Relaxed point defects in Ba2Bi2O5 (Pnma)

Each is one defect in a periodic cell, named by the atoms that it adds and removes. Nearby atoms may have rearranged, and its site needn't be the most stable one. Unless it was free, the lattice is the bulk crystal's, which may come from another functional.

Bi in place of one Ba atom (Ba15Bi17O40, charge +1), loosely relaxed in r2SCAN:
72
Lattice="0 6.4709 -8.1044 0 -6.4709 -8.1044 -14.7853 0 0" pbc="T T T"
O -6.023 -0.127 -15.164
O -1.203 0.214 -15.215
O -13.507 0.012 -13.461
O -3.899 -1.578 -13.21
Ba -1.022 -1.643 -13.168
Bi -12.084 -1.515 -13.215
Bi -10.221 1.594 -13.187
Ba -6.526 1.592 -13.167
O -8.825 0.083 -13.138
O -5.941 -3.143 -11.211
Ba -8.265 -1.641 -11.154
Bi -4.552 -1.625 -11.168
O -5.967 -0.133 -11.183
Ba -13.779 1.599 -11.162
O -10.904 1.59 -11.158
O -5.959 3.325 -11.188
O -1.339 -3.367 -11.092
O -1.325 0.094 -11.094
Bi -2.742 1.594 -11.143
O -1.336 3.103 -11.097
O -8.745 -3.368 -9.167
O -8.798 0.082 -9.178
O -8.796 3.102 -9.184
Bi -10.139 -4.877 -9.081
Ba -6.386 -4.878 -9.138
O -3.382 -4.894 -9.08
Bi -12.016 -1.761 -9.07
Ba -0.902 -1.633 -9.098
O -13.379 -0.212 -9.104
Bi -10.196 1.593 -9.129
Ba -6.411 1.595 -9.132
O -3.446 1.594 -9.126
O -13.393 3.413 -9.113
Ba -0.917 4.824 -9.096
Bi -12.025 4.954 -9.064
O -13.452 -3.271 -8.856
Bi -14.054 -4.885 -7.093
Bi -2.747 -4.873 -7.071
O -1.21 -3.485 -7.122
O -6.012 -3.162 -7.056
O -11.309 -1.587 -7.08
Ba -8.401 -1.631 -7.086
Bi -4.637 -1.641 -7.116
O -1.395 0.1 -7.125
Ba -13.872 1.6 -7.098
Bi -2.818 1.594 -7.088
O -1.405 3.097 -7.122
O -11.316 4.753 -7.078
Ba -8.401 4.813 -7.086
Bi -4.637 4.832 -7.117
O -6.032 -0.136 -7.039
O -6.026 3.321 -7.033
O -13.506 -3.284 -5.338
Bi -12.079 -1.76 -5.109
O -3.896 -1.685 -5.106
Ba -1.017 -1.635 -5.067
O -13.43 -0.202 -5.088
Ba -6.561 1.592 -5.056
O -13.437 3.401 -5.077
O -8.818 -3.372 -5.031
O -8.874 0.084 -5.008
Bi -10.276 1.592 -5.032
O -8.872 3.097 -5.005
Ba -8.264 -1.644 -3.05
Bi -4.549 -1.649 -3.064
O -5.945 -0.137 -3.104
O -1.326 0.091 -2.99
Ba -13.777 1.599 -2.999
O -10.907 1.59 -2.982
Bi -2.736 1.592 -3.026
O -8.749 0.08 -1.059
O -13.46 -0.003 -0.728
